Relaxed structures: I4/m Nb5Se4(110) on Pnma InSbS3(001)

6 cells of Nb5Se4(110) on 4 of InSbS3(001), with [001] along [1-10]; the film is strained by +3.0% and −4.3% in the plane and +0.8% along its normal. The learned potential PET-MAD placed the film on the substrate, for up to three pairs of terminations. DFT then relaxed up to 6 Å on each side of the interface, with the rest of the substrate held and the rest of the film rigid, and the same atoms of each slab alone.

The interface (24 In, 60 Nb, 72 S, 24 Sb and 48 Se atoms), relaxed in r2SCAN+rVV10:
228
Lattice="3.827 9.3148 0 -11.4809 9.3148 0 0 0 46.08" pbc="T T F"
S -8.61 7.647 6.752
S -4.783 7.647 6.752
S -0.956 7.647 6.752
S 2.871 7.647 6.752
Sb -10.518 9.114 7.683
Sb -6.692 9.114 7.683
Sb -2.865 9.114 7.683
Sb 0.962 9.114 7.683
S -2.868 4.524 7.877
S 0.959 4.524 7.877
S -6.695 13.838 7.877
S -2.868 13.838 7.877
In -4.78 5.961 8.764
In -0.953 5.961 8.764
In -8.607 15.276 8.764
In -4.78 15.276 8.764
S -0.958 1.451 9.319
S -8.612 10.766 9.319
S -4.785 10.766 9.319
S -0.958 10.766 9.319
S -6.693 7.773 9.741
S -2.866 7.773 9.741
S 0.961 7.773 9.741
S -6.693 17.088 9.741
In -2.865 3.293 10.099
In 0.962 3.293 10.099
In -6.692 12.608 10.099
In -2.865 12.608 10.099
S -4.778 4.712 11.037
S -0.951 4.712 11.037
S -8.605 14.027 11.037
S -4.778 14.027 11.037
Sb -8.61 9.538 11.504
Sb -4.783 9.538 11.504
Sb -0.956 9.538 11.504
Sb 2.871 9.538 11.504
S -10.524 11.085 12.243
S -6.697 11.085 12.243
S -2.87 11.085 12.243
S 0.957 11.085 12.243
S -6.697 6.428 13.401
S -2.87 6.428 13.401
S 0.957 6.428 13.401
S -6.697 15.743 13.401
Sb -4.784 4.899 14.183
Sb -0.957 4.899 14.183
Sb -8.611 14.214 14.183
Sb -4.784 14.214 14.183
S -8.611 9.346 14.597
S -4.784 9.346 14.597
S -0.957 9.346 14.597
S 2.87 9.346 14.597
In -6.697 7.915 15.553
In -2.87 7.915 15.553
In 0.957 7.915 15.553
In -6.697 17.23 15.553
S -2.87 3.176 15.931
S 0.957 3.176 15.931
S -6.697 12.491 15.931
S -2.87 12.491 15.931
S -4.784 6.138 16.378
S -0.957 6.138 16.378
S -8.611 15.453 16.378
S -4.784 15.453 16.378
In -0.957 1.4 16.756
In -8.611 10.715 16.756
In -4.784 10.715 16.756
In -0.957 10.715 16.756
S -10.524 9.284 17.712
S -6.697 9.284 17.712
S -2.87 9.284 17.712
S 0.957 9.284 17.712
Sb -2.87 4.416 18.127
Sb 0.957 4.416 18.127
Sb -6.697 13.73 18.127
Sb -2.87 13.73 18.127
S -0.957 2.887 18.909
S -8.611 12.202 18.909
S -4.784 12.202 18.909
S -0.957 12.202 18.909
S -8.611 7.544 20.067
S -4.784 7.544 20.067
S -0.957 7.544 20.067
S 2.87 7.544 20.067
Sb -10.527 9.08 20.74
Sb -2.864 9.086 20.73
Sb -6.712 9.122 20.786
Sb 0.961 9.105 20.783
S 0.945 4.618 21.319
S -2.848 4.684 21.31
S -6.717 13.935 21.296
S -2.892 13.94 21.322
In -4.792 6.06 22.221
In -4.822 15.347 22.245
In -8.627 15.354 22.246
In -0.924 6.091 22.262
S -0.969 1.648 22.597
S -8.585 10.82 22.551
S -4.837 10.9 22.584
S -0.875 10.923 22.591
S -6.684 7.873 22.998
S 0.974 7.887 22.993
S -2.842 7.95 23.024
S -6.715 17.186 22.988
In -6.734 12.631 23.522
In 0.929 3.379 23.568
In -2.865 3.467 23.556
In -2.855 12.714 23.563
S -4.801 4.893 24.476
S -0.942 4.91 24.522
S -8.608 14.088 24.475
S -4.838 14.085 24.502
Sb -8.649 9.391 24.564
Sb -4.758 9.442 24.556
Sb -0.935 9.559 24.629
Sb 2.892 9.587 24.638
S -2.827 10.973 25.447
S -10.458 10.947 25.485
S -6.793 10.85 25.562
S 1.011 11.216 25.597
Se -0.033 3.433 27.834
Se 1.316 6.511 27.758
Se -5.741 8.066 27.759
Se -3.128 14.261 27.794
Se 2.641 9.527 27.86
Se -4.447 11.223 27.929
Nb -2.458 2.507 28.127
Nb -1.166 5.877 28.201
Nb -8.216 7.267 28.22
Se -2.402 8.167 28.201
Nb 0.075 8.873 28.24
Nb -6.893 10.481 28.153
Nb -5.648 13.617 28.231
Se -6.847 15.924 28.207
Se -3.57 4.958 28.412
Se -1.082 11.238 28.443
Se -8.097 12.806 28.383
Se -9.31 9.678 28.493
Nb 0.197 1.46 29.713
Nb 1.467 4.609 29.689
Nb -5.516 6.116 29.687
Nb 2.744 7.642 29.739
Nb -4.296 9.252 29.717
Nb -2.986 12.328 29.745
Nb -1.237 3.973 30.246
Nb 0.094 7.053 30.282
Nb -6.956 8.622 30.251
Nb 1.352 10.152 30.289
Nb -5.685 11.734 30.297
Nb -4.363 14.815 30.281
Nb -2.65 6.507 30.496
Nb -9.692 7.977 30.537
Nb -1.392 9.54 30.527
Nb -7.111 14.248 30.51
Nb -3.956 3.355 30.582
Nb -8.414 11.17 30.591
Se 0.963 3.005 31.734
Se -4.77 7.648 31.735
Se 2.264 6.071 31.784
Se 3.546 9.192 31.769
Se -3.475 10.738 31.776
Se -2.191 13.862 31.771
Nb -1.45 2.237 32.475
Nb -0.174 5.343 32.475
Nb -7.19 6.895 32.475
Nb 1.102 8.447 32.475
Nb -5.914 10 32.475
Nb -4.639 13.105 32.475
Se -2.714 4.638 32.595
Se -1.438 7.743 32.595
Se -8.454 9.295 32.595
Se -0.162 10.848 32.595
Se -7.178 12.4 32.595
Se -5.903 15.505 32.595
Se -0.449 1.787 34.833
Se 0.827 4.892 34.833
Se -6.189 6.444 34.833
Se 2.102 7.997 34.833
Se -4.914 9.549 34.833
Se -3.638 12.654 34.833
Nb -1.708 4.187 34.957
Nb -0.433 7.292 34.957
Nb -7.449 8.844 34.957
Nb 0.843 10.397 34.957
Nb -6.173 11.949 34.957
Nb -4.897 15.054 34.957
Se -4.149 3.43 35.6
Se -2.873 6.535 35.6
Se -9.889 8.088 35.6
Se -1.597 9.64 35.6
Se -8.613 11.193 35.6
Se -7.338 14.298 35.6
Nb 0.8 3.05 36.856
Nb 2.076 6.155 36.856
Nb -4.94 7.707 36.856
Nb 3.352 9.26 36.856
Nb -3.664 10.812 36.856
Nb -2.389 13.917 36.856
Nb -1.975 2.468 37.15
Nb -0.699 5.573 37.15
Nb -7.716 7.125 37.15
Nb 0.576 8.678 37.15
Nb -6.44 10.23 37.15
Nb -5.164 13.335 37.15
Nb -3.39 4.968 37.662
Nb -2.115 8.073 37.662
Nb -9.131 9.626 37.662
Nb -0.839 11.178 37.662
Nb -7.855 12.73 37.662
Nb -6.58 15.835 37.662
Se 0.435 1.417 39.006
Se 1.711 4.522 39.006
Se -5.305 6.074 39.006
Se 2.987 7.627 39.006
Se -4.029 9.18 39.006
Se -2.754 12.284 39.006
Nb -0.753 3.767 39.16
Nb 0.523 6.871 39.16
Nb -6.493 8.424 39.16
Nb 1.799 9.976 39.16
Nb -5.218 11.529 39.16
Nb -3.942 14.634 39.16
Se -3.229 3.021 39.6
Se -1.954 6.126 39.6
Se -8.97 7.678 39.6
Se -0.678 9.231 39.6
Se -7.694 10.783 39.6
Se -6.418 13.888 39.6

The strained slab of I4/m Nb5Se4(110) alone (60 Nb and 48 Se atoms), relaxed in r2SCAN+rVV10:
108
Lattice="3.827 9.3148 0 -11.4809 9.3148 0 0 0 25.6" pbc="T T F"
Se 0.207 3.956 6.87
Se 1.482 7.061 6.87
Se -5.533 8.614 6.87
Se 2.758 10.166 6.87
Se -4.258 11.718 6.87
Se -2.982 14.823 6.87
Nb -2.277 3.226 7.358
Se -3.451 5.576 7.375
Nb -1.002 6.332 7.358
Nb -8.018 7.884 7.358
Se -2.176 8.681 7.375
Nb 0.274 9.437 7.358
Se -9.192 10.233 7.375
Nb -6.742 10.989 7.358
Se -0.901 11.785 7.374
Se -7.917 13.338 7.374
Nb -5.467 14.094 7.358
Se -6.641 16.443 7.375
Nb 0.394 2.015 8.787
Nb 1.669 5.121 8.787
Nb -5.346 6.673 8.787
Nb 2.945 8.225 8.787
Nb -4.071 9.778 8.787
Nb -2.795 12.883 8.787
Nb -0.971 4.489 9.379
Nb 0.305 7.594 9.379
Nb -6.711 9.146 9.379
Nb 1.581 10.699 9.379
Nb -5.435 12.251 9.379
Nb -4.16 15.356 9.379
Nb -3.723 3.901 9.583
Nb -2.447 7.006 9.583
Nb -9.464 8.559 9.583
Nb -1.172 10.111 9.583
Nb -8.188 11.663 9.583
Nb -6.912 14.768 9.583
Se -0.067 0.412 10.84
Se 1.208 3.517 10.84
Se -5.808 5.069 10.84
Se 2.484 6.622 10.84
Se -4.532 8.174 10.84
Se -3.256 11.279 10.84
Nb -1.231 2.773 11.558
Nb 0.044 5.878 11.558
Nb -6.972 7.431 11.558
Nb 1.32 8.983 11.558
Nb -5.696 10.536 11.558
Nb -4.42 13.641 11.558
Se -2.495 5.173 11.679
Se -1.22 8.278 11.679
Se -8.236 9.831 11.679
Se 0.056 11.383 11.679
Se -6.96 12.936 11.679
Se -5.684 16.041 11.679
Se -0.231 2.322 13.916
Se 1.045 5.427 13.916
Se -5.971 6.98 13.916
Se 2.321 8.532 13.916
Se -4.696 10.085 13.916
Se -3.42 13.19 13.916
Nb -1.49 4.723 14.041
Nb -0.214 7.828 14.041
Nb -7.231 9.38 14.041
Nb 1.061 10.933 14.041
Nb -5.955 12.485 14.041
Nb -4.679 15.59 14.041
Se -3.93 3.966 14.683
Se -2.655 7.071 14.683
Se -9.671 8.624 14.683
Se -1.379 10.176 14.683
Se -8.395 11.729 14.683
Se -7.12 14.834 14.683
Nb -0.257 0.481 15.939
Nb 1.018 3.586 15.939
Nb -5.998 5.138 15.939
Nb 2.294 6.691 15.939
Nb -4.722 8.243 15.939
Nb -3.446 11.348 15.939
Nb -1.757 3.004 16.233
Nb -0.481 6.108 16.233
Nb -7.497 7.661 16.233
Nb 0.794 9.213 16.233
Nb -6.222 10.766 16.233
Nb -4.946 13.871 16.233
Nb -3.172 5.504 16.746
Nb -1.897 8.609 16.746
Nb -8.913 10.161 16.746
Nb -0.621 11.714 16.746
Nb -7.637 13.266 16.746
Nb -6.361 16.371 16.746
Se 0.654 1.953 18.09
Se 1.929 5.058 18.09
Se -5.087 6.61 18.09
Se 3.205 8.163 18.09
Se -3.811 9.715 18.09
Se -2.535 12.82 18.09
Nb -0.534 4.302 18.244
Nb 0.741 7.407 18.244
Nb -6.275 8.96 18.244
Nb 2.017 10.512 18.244
Nb -4.999 12.065 18.244
Nb -3.724 15.17 18.244
Se -3.011 3.557 18.684
Se -1.735 6.662 18.684
Se -8.751 8.214 18.684
Se -0.46 9.767 18.684
Se -7.476 11.319 18.684
Se -6.2 14.424 18.684
